Relaxed point defects in CuBaYSe3 (Pnma)

Each is one defect in a periodic cell, named by the atoms that it adds and removes. Nearby atoms may have rearranged, and its site needn't be the most stable one. Unless it was free, the lattice is the bulk crystal's, which may come from another functional.

One interstitial H atom (Ba12Cu12HSe36Y12, charge +1), loosely relaxed in r2SCAN:
73
Lattice="0 0 -10.8448 0 -12.4857 0 -14.3124 0 0" pbc="T T T"
Ba -11.039 -9.367 -10.508
Ba -11.036 -5.205 -10.472
Ba -11.02 -1.11 -10.374
Se -8.609 -11.46 -10.066
Se -8.606 -7.304 -10.068
Se -8.582 -3.141 -10.063
Cu -14.133 -7.189 -9.875
Cu -14.141 -3.147 -9.892
Se -1.251 -9.382 -9.606
Se -1.274 -5.199 -9.599
Se -1.257 -1.072 -9.611
Cu -0.036 -11.479 -9.543
Y -6.902 -9.382 -9.026
Y -6.896 -5.219 -9.018
Y -6.886 -1.054 -9.023
Se -12.336 -11.456 -8.183
Se -12.322 -7.29 -8.193
Se -12.331 -3.149 -8.159
Se -5.166 -11.457 -8.09
Se -5.168 -7.299 -8.089
Se -5.165 -3.138 -8.087
Y -14.029 -9.336 -7.211
Y -14.069 -5.216 -7.238
Y -14.056 -1.097 -7.214
Se -8.417 -9.381 -6.668
Se -8.427 -5.222 -6.672
Se -8.423 -1.063 -6.678
Cu -7.016 -11.472 -6.408
Cu -7.019 -7.298 -6.404
Cu -7.017 -3.149 -6.407
Se -1.472 -11.447 -6.254
Se -1.46 -7.301 -6.209
Se -1.455 -3.135 -6.187
Ba -3.964 -9.368 -5.775
Ba -3.942 -5.212 -5.76
Ba -3.952 -1.057 -5.768
Ba -10.35 -11.457 -5.084
Ba -10.364 -7.295 -5.062
Ba -10.364 -3.137 -5.06
Se -12.852 -5.211 -4.665
Se -12.858 -9.388 -4.637
Se -12.854 -1.036 -4.628
Cu -7.295 -9.374 -4.434
Cu -7.296 -5.213 -4.44
Cu -7.3 -1.045 -4.439
Se -5.89 -11.455 -4.174
Se -5.892 -7.294 -4.172
Se -5.895 -3.13 -4.175
Y -0.307 -11.469 -3.717
Y -0.243 -7.271 -3.632
Y -0.244 -3.149 -3.597
Se -9.144 -9.379 -2.749
Se -9.138 -5.215 -2.75
Se -1.971 -5.219 -2.654
Se -1.969 -1.05 -2.668
Se -9.146 -1.046 -2.75
Se -1.954 -9.372 -2.646
Y -7.408 -11.46 -1.816
Y -7.41 -7.296 -1.819
Y -7.412 -3.127 -1.823
Se -12.924 -11.662 -1.377
Se -12.96 -7.241 -1.302
Se -12.99 -3.158 -1.263
Cu -0.123 -5.201 -0.974
Cu -0.132 -1.171 -0.981
Cu -0.34 -8.867 -0.919
Se -5.702 -9.377 -0.774
Se -5.714 -5.206 -0.776
Se -5.701 -1.051 -0.776
H -13.747 -10.672 -0.505
Ba -3.253 -11.461 -0.352
Ba -3.248 -3.133 -0.364
Ba -3.299 -7.261 -0.308

One interstitial H atom (Ba12Cu12HSe36Y12, charge -1), relaxed in r2SCAN:
73
Lattice="0 0 -10.8448 0 -12.4857 0 -14.3124 0 0" pbc="T T T"
Ba -11.017 -9.364 -10.39
Ba -11.054 -5.223 -10.425
Ba -11.053 -1.022 -10.422
Se -8.614 -3.122 -10.151
Se -8.529 -11.419 -10.133
Se -8.527 -7.31 -10.132
Cu -14.131 -11.483 -9.814
Cu -14.128 -7.252 -9.813
Cu -14.188 -3.12 -9.804
H -4.402 -9.365 -9.627
Se -1.143 -9.364 -9.524
Se -1.274 -5.209 -9.512
Se -1.274 -1.033 -9.512
Y -6.517 -9.365 -9.245
Y -6.906 -5.19 -9.094
Y -6.907 -1.055 -9.095
Se -12.304 -11.456 -8.095
Se -12.304 -7.272 -8.096
Se -12.337 -3.122 -8.117
Se -5.179 -3.121 -8.117
Se -5.18 -11.605 -8.036
Se -5.178 -7.125 -8.038
Y -14.06 -5.207 -7.162
Y -14.059 -1.035 -7.162
Y -14.039 -9.363 -7.145
Se -8.356 -9.368 -6.868
Se -8.502 -5.178 -6.775
Se -8.505 -1.076 -6.777
Cu -7.065 -3.127 -6.475
Cu -7.087 -11.511 -6.445
Cu -7.09 -7.234 -6.45
Se -1.449 -11.435 -6.107
Se -1.448 -7.289 -6.107
Se -1.432 -3.12 -6.106
Ba -3.975 -9.361 -5.847
Ba -3.931 -5.182 -5.748
Ba -3.93 -1.056 -5.743
Ba -10.368 -11.428 -5.166
Ba -10.367 -7.307 -5.165
Ba -10.413 -3.122 -5.1
Se -12.838 -9.365 -4.567
Cu -7.372 -9.357 -4.608
Se -12.85 -5.213 -4.579
Se -12.851 -1.031 -4.579
Cu -7.34 -1.025 -4.55
Cu -7.338 -5.211 -4.547
Se -5.92 -11.453 -4.262
Se -5.917 -7.265 -4.261
Se -5.938 -3.118 -4.259
Y -0.241 -11.438 -3.504
Y -0.242 -7.289 -3.504
Y -0.23 -3.121 -3.506
Se -9.174 -9.364 -2.868
Se -9.156 -5.186 -2.829
Se -9.156 -1.058 -2.829
Se -1.953 -9.364 -2.552
Se -1.952 -5.207 -2.567
Se -1.951 -1.033 -2.566
Y -7.439 -11.45 -1.914
Y -7.438 -7.278 -1.913
Y -7.399 -3.121 -1.883
Se -12.981 -11.444 -1.178
Se -12.984 -7.283 -1.178
Se -13.015 -3.12 -1.156
Se -5.756 -9.365 -1.145
Cu -0.082 -9.37 -0.93
Cu -0.117 -5.223 -0.884
Cu -0.113 -1.018 -0.884
Se -5.691 -5.198 -0.842
Se -5.691 -1.044 -0.844
Ba -3.233 -3.121 -0.297
Ba -3.319 -11.34 -0.119
Ba -3.319 -7.387 -0.12
